Relaxed structures: Fm-3m BaO(100) on Pnma YScO3(001)

6 cells of BaO(100) on 2 of YScO3(001), with [001] along [100]; the film is strained by +3.6% and −4.7% in the plane and +0.8% along its normal. The learned potential PET-MAD placed the film on the substrate, for up to three pairs of terminations. DFT then relaxed up to 6 Å on each side of the interface, with the rest of the substrate held and the rest of the film rigid, and the same atoms of each slab alone.

The interface (42 Ba, 126 O, 28 Sc and 28 Y atoms), relaxed in r2SCAN+rVV10:
224
Lattice="5.7148 0 0 0 15.7767 0 0 0 50.4" pbc="T T F"
O 2.092 0.181 6.688
O 2.09 3.762 6.684
O 2.092 8.069 6.688
O 2.09 11.65 6.684
O 0.326 5.915 6.953
O 0.326 13.804 6.953
Y 3.076 1.974 7.425
Y 3.076 9.862 7.425
Sc 0.224 3.983 7.469
Y 2.609 5.918 7.456
Sc 0.224 7.848 7.474
Sc 0.224 11.872 7.469
Y 2.609 13.807 7.456
Sc 0.224 15.736 7.474
O 5.346 1.972 7.72
O 5.346 9.86 7.72
O 4.062 4.486 8.541
O 4.067 7.343 8.543
O 4.062 12.374 8.541
O 4.067 15.231 8.543
O 1.082 4.363 9.232
O 1.086 7.458 9.231
O 1.082 12.252 9.232
O 1.086 15.346 9.231
O 2.532 1.971 9.499
O 2.532 9.86 9.499
Y 5.357 5.912 10.01
Y 5.357 13.8 10.01
Sc 2.9 3.961 10.176
Sc 2.902 7.87 10.177
Sc 2.9 11.849 10.176
Sc 2.902 15.758 10.177
Y 0.382 1.973 10.286
Y 0.382 9.862 10.286
O 3.196 5.916 10.878
O 3.196 13.805 10.878
O 4.611 0.572 11.216
O 4.612 3.376 11.215
O 4.611 8.46 11.216
O 4.612 11.264 11.215
O 1.756 0.532 11.848
O 1.756 3.413 11.848
O 1.756 8.42 11.848
O 1.756 11.301 11.848
O 0.326 5.916 12.172
O 0.326 13.805 12.172
Y 3.221 1.972 12.771
Y 3.221 9.86 12.771
Sc 0 0 12.874
Sc 0 3.944 12.874
Sc 0 7.888 12.874
Sc 0 11.832 12.874
Y 2.494 5.916 12.976
Y 2.494 13.805 12.976
O 5.389 1.972 13.576
O 5.389 9.86 13.576
O 3.959 4.476 13.899
O 3.959 7.357 13.899
O 3.959 12.364 13.899
O 3.959 15.245 13.899
O 1.102 4.476 14.557
O 1.102 7.357 14.557
O 1.102 12.364 14.557
O 1.102 15.245 14.557
O 2.531 1.972 14.88
O 2.531 9.86 14.88
Y 5.351 5.916 15.48
Y 5.351 13.805 15.48
Sc 2.857 0 15.582
Sc 2.857 3.944 15.582
Sc 2.857 7.888 15.582
Sc 2.857 11.832 15.582
Y 0.364 1.972 15.685
Y 0.364 9.86 15.685
O 3.183 5.916 16.284
O 3.183 13.805 16.284
O 4.613 0.532 16.607
O 4.613 3.413 16.607
O 4.613 8.42 16.607
O 4.613 11.301 16.607
O 1.756 0.532 17.265
O 1.756 3.413 17.265
O 1.756 8.42 17.265
O 1.756 11.301 17.265
O 0.326 5.916 17.589
O 0.326 13.805 17.589
Y 3.221 1.972 18.188
Y 3.221 9.86 18.188
Sc 0 0 18.291
Sc 0 3.944 18.291
Sc 0 7.888 18.291
Sc 0 11.832 18.291
Y 2.494 5.916 18.393
Y 2.494 13.805 18.393
O 5.389 1.972 18.993
O 5.389 9.86 18.993
O 3.959 4.476 19.316
O 3.959 7.357 19.316
O 3.959 12.364 19.316
O 3.959 15.245 19.316
O 1.131 4.505 19.949
O 1.131 15.2 19.937
O 1.108 7.319 19.954
O 1.077 12.316 19.991
O 2.51 1.981 20.329
O 2.553 9.865 20.304
Y 5.311 5.849 20.835
Sc 2.829 7.904 20.931
Y 5.337 13.848 20.909
Sc 2.874 11.859 20.956
Sc 2.781 0.008 21.056
Sc 2.793 3.906 21.059
Y 0.402 9.972 21.09
Y 0.331 1.986 21.167
O 3.188 5.95 21.667
O 3.146 13.789 21.658
O 4.654 0.354 21.843
O 4.7 3.688 21.854
O 4.663 8.44 21.923
O 4.636 11.326 22.019
O 1.549 0.606 22.705
O 1.575 3.396 22.708
O 1.804 8.353 22.664
O 1.807 11.353 22.665
O 0.271 13.825 23.084
O 0.361 5.941 23.461
Y 3.41 9.919 23.456
Sc 5.657 7.971 23.571
Sc 5.342 15.736 23.619
Sc 5.36 3.958 23.682
Y 2.621 6.171 23.712
Sc 0.067 11.827 23.835
Y 2.562 13.487 23.775
Y 2.721 1.964 24.098
O 5.062 1.976 24.229
O 0.033 9.827 24.252
O 3.537 4.374 24.549
O 3.825 7.835 24.536
O 3.529 15.322 24.543
O 3.871 11.876 24.62
O 1.18 12.618 25.458
O 2.134 1.917 26.219
Ba 1.806 9.79 26.66
Ba 5.042 1.995 26.867
Ba 4.828 12.558 26.933
Ba 2.157 15.193 26.93
Ba 2.183 4.622 27.034
O 1.813 7.23 27.011
Ba 4.866 7.209 26.953
O 5.395 4.525 27.277
O 5.423 15.197 27.295
O 5.204 9.986 27.355
O 4.709 7.232 29.746
Ba 2.062 7.296 29.719
O 2.224 15.133 29.686
O 4.721 1.991 29.824
O 2.2 4.571 29.772
Ba 5.008 4.632 29.803
O 2.094 9.946 29.776
Ba 4.921 9.871 29.799
O 4.69 12.541 29.843
Ba 5.007 15.151 29.788
Ba 2.139 1.991 29.874
Ba 2.095 12.494 29.928
O 2.111 1.996 32.578
Ba 4.968 1.996 32.578
Ba 2.111 4.626 32.578
O 4.968 4.626 32.578
O 2.111 7.255 32.578
Ba 4.968 7.255 32.578
Ba 2.111 9.885 32.578
O 4.968 9.885 32.578
O 2.111 12.514 32.578
Ba 4.968 12.514 32.578
Ba 2.111 15.144 32.578
O 4.968 15.144 32.578
Ba 2.111 1.996 35.359
O 4.968 1.996 35.359
O 2.111 4.626 35.359
Ba 4.968 4.626 35.359
Ba 2.111 7.255 35.359
O 4.968 7.255 35.359
O 2.111 9.885 35.359
Ba 4.968 9.885 35.359
Ba 2.111 12.514 35.359
O 4.968 12.514 35.359
O 2.111 15.144 35.359
Ba 4.968 15.144 35.359
O 2.111 1.996 38.139
Ba 4.968 1.996 38.139
Ba 2.111 4.626 38.139
O 4.968 4.626 38.139
O 2.111 7.255 38.139
Ba 4.968 7.255 38.139
Ba 2.111 9.885 38.139
O 4.968 9.885 38.139
O 2.111 12.514 38.139
Ba 4.968 12.514 38.139
Ba 2.111 15.144 38.139
O 4.968 15.144 38.139
Ba 2.119 1.997 40.933
Ba 4.976 4.626 40.933
Ba 2.119 7.256 40.933
Ba 4.976 9.885 40.933
Ba 2.119 12.515 40.933
Ba 4.976 15.144 40.933
O 4.941 1.997 41.001
O 2.084 4.627 41.001
O 4.941 7.256 41.001
O 2.084 9.886 41.001
O 4.941 12.515 41.001
O 2.084 15.145 41.001
O 2.104 1.987 43.533
O 4.961 4.617 43.533
O 2.104 7.246 43.533
O 4.961 9.875 43.533
O 2.104 12.505 43.533
O 4.961 15.134 43.533
Ba 4.966 1.993 43.689
Ba 2.108 4.622 43.689
Ba 4.966 7.252 43.689
Ba 2.108 9.881 43.689
Ba 4.966 12.511 43.689
Ba 2.108 15.14 43.689

The strained slab of Fm-3m BaO(100) alone (42 Ba and 42 O atoms), relaxed in r2SCAN+rVV10:
84
Lattice="5.7148 0 0 0 15.7767 0 0 0 30.24" pbc="T T F"
Ba 5.016 1.989 6.806
Ba 2.159 4.619 6.806
Ba 5.016 7.247 6.806
Ba 2.159 9.877 6.807
Ba 5.017 12.507 6.805
Ba 2.16 15.136 6.806
O 1.922 1.99 6.952
O 4.779 4.619 6.952
O 1.922 7.248 6.952
O 4.779 9.878 6.952
O 1.923 12.508 6.952
O 4.779 15.137 6.952
O 4.914 1.99 9.469
O 2.056 4.619 9.469
O 4.914 7.249 9.469
O 2.056 9.878 9.469
O 4.915 12.507 9.469
O 2.057 15.137 9.469
Ba 2.165 1.99 9.552
Ba 5.022 4.619 9.552
Ba 2.164 7.248 9.553
Ba 5.022 9.878 9.552
Ba 2.165 12.507 9.552
Ba 5.022 15.137 9.552
O 2.113 1.991 12.345
Ba 4.97 1.991 12.345
Ba 2.113 4.621 12.345
O 4.97 4.621 12.345
O 2.113 7.25 12.345
Ba 4.97 7.25 12.345
Ba 2.113 9.88 12.345
O 4.97 9.88 12.345
O 2.113 12.509 12.345
Ba 4.97 12.509 12.345
Ba 2.113 15.138 12.345
O 4.97 15.138 12.345
Ba 2.113 1.991 15.125
O 4.97 1.991 15.125
O 2.113 4.621 15.125
Ba 4.97 4.621 15.125
Ba 2.113 7.25 15.125
O 4.97 7.25 15.125
O 2.113 9.88 15.125
Ba 4.97 9.88 15.125
Ba 2.113 12.509 15.125
O 4.97 12.509 15.125
O 2.113 15.138 15.125
Ba 4.97 15.138 15.125
O 2.113 1.991 17.906
Ba 4.97 1.991 17.906
Ba 2.113 4.621 17.906
O 4.97 4.621 17.906
O 2.113 7.25 17.906
Ba 4.97 7.25 17.906
Ba 2.113 9.88 17.906
O 4.97 9.88 17.906
O 2.113 12.509 17.906
Ba 4.97 12.509 17.906
Ba 2.113 15.138 17.906
O 4.97 15.138 17.906
Ba 2.121 1.992 20.699
Ba 4.979 4.621 20.699
Ba 2.121 7.251 20.699
Ba 4.979 9.88 20.699
Ba 2.121 12.509 20.699
Ba 4.979 15.139 20.699
O 4.944 1.992 20.767
O 2.087 4.622 20.767
O 4.944 7.251 20.767
O 2.087 9.88 20.767
O 4.944 12.51 20.767
O 2.087 15.139 20.767
O 2.106 1.982 23.3
O 4.964 4.611 23.3
O 2.106 7.241 23.3
O 4.964 9.87 23.3
O 2.106 12.5 23.3
O 4.964 15.129 23.3
Ba 4.968 1.988 23.455
Ba 2.111 4.617 23.455
Ba 4.968 7.247 23.455
Ba 2.111 9.876 23.455
Ba 4.968 12.506 23.455
Ba 2.111 15.135 23.455
